Relaxed structures: P41212 SiO2(001) on P21 HfZrO4(001) [ferroelectric hafnia (100)]

1 cell of SiO2(001) on 1 of HfZrO4(001), with [010] along [100]; the film is strained by +2.1% and +1.7% in the plane and −1.0% along its normal. The learned potential PET-MAD placed the film on the substrate, for up to three pairs of terminations. DFT then relaxed up to 6 Å on each side of the interface, with the rest of the substrate held and the rest of the film rigid, and the same atoms of each slab alone.

The interface (8 Hf, 54 O, 11 Si and 8 Zr atoms), relaxed in r2SCAN+rVV10:
81
Lattice="5.0394 0 0 0 5.0603 0 0 0 53.76" pbc="T T F"
O 5.006 1.251 7.193
O 2.551 3.938 7.368
Zr 3.819 2.526 8.151
Zr 1.22 0.051 8.301
O 2.286 1.614 9.004
O 4.958 3.786 9.274
O 4.916 1.265 9.797
O 2.312 4.186 10.122
Hf 1.201 2.529 10.729
Hf 3.86 0.02 11.046
O 2.828 1.747 11.622
O 0.189 3.791 12.031
O 0.182 1.266 12.348
O 2.894 4.362 12.835
Zr 3.859 2.51 13.365
Zr 1.175 5.04 13.695
O 2.14 1.832 14.226
O 4.842 3.784 14.769
O 4.833 1.252 14.938
O 2.173 4.335 15.464
Hf 1.164 2.516 15.986
Hf 3.871 5.046 16.322
O 2.862 1.805 16.843
O 0.202 3.782 17.369
O 0.193 1.254 17.539
O 2.895 4.362 18.082
Zr 3.86 2.51 18.612
Zr 1.176 5.04 18.942
O 2.141 1.832 19.473
O 4.843 3.784 20.016
O 4.834 1.252 20.185
O 2.174 4.335 20.711
Hf 1.165 2.516 21.233
Hf 3.872 5.046 21.568
O 2.863 1.805 22.09
O 0.189 3.783 22.587
O 0.196 1.251 22.813
O 2.875 4.35 23.339
Zr 3.844 2.515 23.86
Zr 1.212 0.018 24.204
O 2.169 1.802 24.791
O 4.878 3.83 25.161
O 4.793 1.291 25.456
O 2.188 4.269 26.083
Hf 1.012 2.603 26.532
Hf 3.92 0.004 26.812
O 2.62 1.532 27.621
O 4.835 3.626 27.698
O 0.249 1.121 28.047
Si 1.644 1.02 28.835
O 2.105 4.594 29.299
O 1.759 2.042 30.084
Si 1.7 3.594 30.525
O 0.214 3.98 31.022
O 2.726 3.833 31.746
Si 4.247 3.641 32.24
O 4.457 2.11 32.709
O 4.531 4.64 33.475
Si 4.756 1.108 33.94
O 1.252 1.313 34.398
O 3.771 1.425 35.179
Si 2.236 1.626 35.638
O 2.032 3.16 36.101
O 1.911 0.629 36.867
Si 1.713 4.155 37.332
O 0.179 3.947 37.789
O 2.699 3.838 38.571
Si 4.234 3.638 39.031
O 4.436 2.104 39.496
O 4.561 4.634 40.26
Si 4.756 1.108 40.726
O 1.252 1.313 41.184
O 3.771 1.395 41.975
Si 2.234 1.59 42.434
O 2.044 3.103 42.952
O 1.897 0.572 43.637
Si 1.754 4.114 44.168
O 0.252 3.844 44.7
O 2.818 3.921 45.373
Si 4.245 4.591 45.673
O 4.557 0.716 46.554

The strained slab of P41212 SiO2(001) alone (22 O and 11 Si atoms), relaxed in r2SCAN+rVV10:
33
Lattice="5.0394 0 0 0 5.0603 0 0 0 32" pbc="T T F"
O 0 1.302 6.871
Si 1.249 1.592 7.669
O 1.937 3.012 7.961
O 2.027 0.528 8.595
Si 1.742 4.096 9.142
O 0.227 3.97 9.682
O 2.739 3.818 10.376
Si 4.255 3.638 10.889
O 4.451 2.106 11.364
O 4.53 4.635 12.131
Si 4.748 1.105 12.596
O 1.243 1.31 13.054
O 3.763 1.421 13.836
Si 2.228 1.623 14.295
O 2.024 3.157 14.758
O 1.902 0.626 15.524
Si 1.705 4.152 15.989
O 0.171 3.944 16.446
O 2.691 3.835 17.228
Si 4.226 3.634 17.688
O 4.428 2.101 18.153
O 4.553 4.631 18.917
Si 4.748 1.105 19.383
O 1.243 1.31 19.841
O 3.763 1.392 20.631
Si 2.226 1.587 21.091
O 2.036 3.099 21.609
O 1.889 0.569 22.294
Si 1.746 4.111 22.825
O 0.243 3.841 23.357
O 2.809 3.917 24.029
Si 4.236 4.587 24.33
O 4.549 0.713 25.211

The interface (8 Hf, 54 O, 11 Si and 8 Zr atoms), relaxed in r2SCAN+rVV10:
81
Lattice="5.0394 0 0 0 5.0603 0 0 0 53.76" pbc="T T F"
O 5.006 1.251 7.346
O 2.551 3.938 7.521
Zr 3.819 2.526 8.304
Zr 1.22 0.051 8.454
O 2.286 1.614 9.157
O 4.958 3.786 9.427
O 4.916 1.265 9.95
O 2.312 4.186 10.275
Hf 1.201 2.529 10.881
Hf 3.86 0.02 11.199
O 2.828 1.747 11.775
O 0.189 3.791 12.184
O 0.182 1.266 12.501
O 2.894 4.362 12.987
Zr 3.859 2.51 13.518
Zr 1.175 5.04 13.848
O 2.14 1.832 14.379
O 4.842 3.784 14.922
O 4.833 1.252 15.091
O 2.173 4.335 15.617
Hf 1.164 2.516 16.139
Hf 3.871 5.046 16.474
O 2.862 1.805 16.996
O 0.202 3.782 17.522
O 0.193 1.254 17.691
O 2.895 4.362 18.234
Zr 3.86 2.51 18.765
Zr 1.176 5.04 19.095
O 2.141 1.832 19.625
O 4.843 3.784 20.168
O 4.834 1.252 20.338
O 2.174 4.335 20.864
Hf 1.165 2.516 21.386
Hf 3.872 5.046 21.721
O 2.863 1.805 22.243
O 0.19 3.784 22.739
O 0.195 1.252 22.966
O 2.876 4.351 23.491
Zr 3.845 2.517 24.012
Zr 1.214 0.021 24.355
O 2.17 1.804 24.94
O 4.878 3.834 25.314
O 4.799 1.295 25.612
O 2.187 4.271 26.234
Hf 1.01 2.607 26.689
Hf 3.921 0.003 26.958
O 2.625 1.534 27.752
O 4.819 3.618 27.847
O 0.258 1.113 28.216
Si 1.668 1.003 28.975
O 2.117 4.562 29.396
O 1.84 2.014 30.227
Si 2.224 3.525 30.652
O 3.744 3.608 31.174
O 1.226 3.957 31.842
Si 4.741 4.029 32.367
O 4.498 0.495 32.833
O 4.504 3.027 33.613
Si 4.239 1.501 34.069
O 2.704 1.296 34.527
O 0.185 1.184 35.309
Si 1.72 0.983 35.767
O 1.924 4.509 36.23
O 2.045 1.98 36.996
Si 2.243 3.514 37.461
O 3.777 3.722 37.919
O 1.257 3.831 38.701
Si 4.761 4.032 39.161
O 4.559 0.504 39.625
O 4.434 3.035 40.39
Si 4.239 1.501 40.855
O 2.704 1.296 41.313
O 0.181 1.184 42.101
Si 1.721 1.001 42.557
O 1.933 4.534 43.037
O 2.017 2.004 43.786
Si 2.208 3.525 44.272
O 3.739 3.681 44.772
O 1.178 3.891 45.466
Si 4.764 4.542 45.656
O 4.44 0.752 46.408

The strained slab of P41212 SiO2(001) alone (22 O and 11 Si atoms), relaxed in r2SCAN+rVV10:
33
Lattice="5.0394 0 0 0 5.0603 0 0 0 32" pbc="T T F"
O 4.928 1.314 7.117
Si 1.197 0.998 7.805
O 1.849 4.607 7.996
O 2.085 2.035 8.647
Si 2.23 3.558 9.164
O 3.747 3.755 9.661
O 1.232 3.805 10.419
Si 4.745 4.028 10.894
O 4.579 0.503 11.37
O 4.43 3.032 12.126
Si 4.242 1.5 12.596
O 2.707 1.295 13.054
O 0.188 1.183 13.836
Si 1.723 0.981 14.294
O 1.927 4.508 14.757
O 2.048 1.978 15.524
Si 2.246 3.513 15.989
O 3.78 3.72 16.446
O 1.26 3.83 17.228
Si 4.764 4.03 17.688
O 4.562 0.503 18.153
O 4.437 3.034 18.917
Si 4.242 1.5 19.383
O 2.707 1.295 19.841
O 0.184 1.183 20.628
Si 1.724 1 21.084
O 1.936 4.533 21.564
O 2.02 2.003 22.313
Si 2.211 3.524 22.799
O 3.742 3.68 23.299
O 1.181 3.89 23.993
Si 4.767 4.54 24.183
O 4.443 0.75 24.935

The interface (8 Hf, 54 O, 11 Si and 8 Zr atoms), relaxed in r2SCAN+rVV10:
81
Lattice="5.0394 0 0 0 5.0603 0 0 0 53.76" pbc="T T F"
O 0.007 1.216 7.19
O 2.485 3.902 7.379
Hf 1.207 2.496 8.119
Hf 3.809 0.032 8.301
O 2.71 1.572 8.986
O 0.101 3.769 9.227
O 0.096 1.246 9.773
O 2.776 4.206 10.114
Zr 3.832 2.51 10.73
Zr 1.189 0.005 11.021
O 2.172 1.769 11.611
O 4.861 3.786 12.044
O 4.843 1.26 12.348
O 2.172 4.335 12.827
Hf 1.163 2.516 13.349
Hf 3.87 5.046 13.684
O 2.861 1.805 14.206
O 0.201 3.782 14.732
O 0.192 1.254 14.902
O 2.894 4.362 15.444
Zr 3.859 2.51 15.975
Zr 1.175 5.04 16.305
O 2.14 1.832 16.836
O 4.842 3.784 17.378
O 4.833 1.252 17.548
O 2.173 4.335 18.074
Hf 1.164 2.516 18.596
Hf 3.871 5.046 18.931
O 2.862 1.805 19.453
O 0.202 3.782 19.979
O 0.193 1.254 20.148
O 2.895 4.362 20.691
Zr 3.86 2.51 21.222
Zr 1.176 5.04 21.552
O 2.141 1.832 22.082
O 4.858 3.785 22.586
O 4.83 1.25 22.822
O 2.191 4.328 23.332
Hf 1.178 2.527 23.841
Hf 3.828 0.03 24.199
O 2.833 1.788 24.776
O 0.167 3.836 25.131
O 0.227 1.301 25.427
O 2.878 4.31 26.057
Zr 4.014 2.61 26.517
Zr 1.122 0.017 26.801
O 2.403 1.565 27.641
O 0.211 3.637 27.685
O 4.777 1.134 28.055
Si 3.383 1.046 28.845
O 2.924 4.614 29.3
O 3.273 2.063 30.1
Si 3.325 3.618 30.531
O 4.81 4.01 31.026
O 2.298 3.863 31.75
Si 0.777 3.672 32.245
O 0.566 2.141 32.714
O 0.493 4.671 33.48
Si 0.267 1.139 33.944
O 3.772 1.344 34.402
O 1.252 1.456 35.184
Si 2.788 1.657 35.642
O 2.992 3.191 36.105
O 3.113 0.66 36.871
Si 3.311 4.186 37.337
O 4.845 3.978 37.794
O 2.325 3.869 38.576
Si 0.789 3.669 39.036
O 0.588 2.135 39.5
O 0.463 4.665 40.265
Si 0.267 1.139 40.731
O 3.772 1.344 41.189
O 1.253 1.426 41.979
Si 2.79 1.621 42.438
O 2.98 3.133 42.957
O 3.127 0.603 43.641
Si 3.27 4.145 44.173
O 4.772 3.875 44.705
O 2.206 3.952 45.377
Si 0.779 4.622 45.678
O 0.467 0.747 46.559
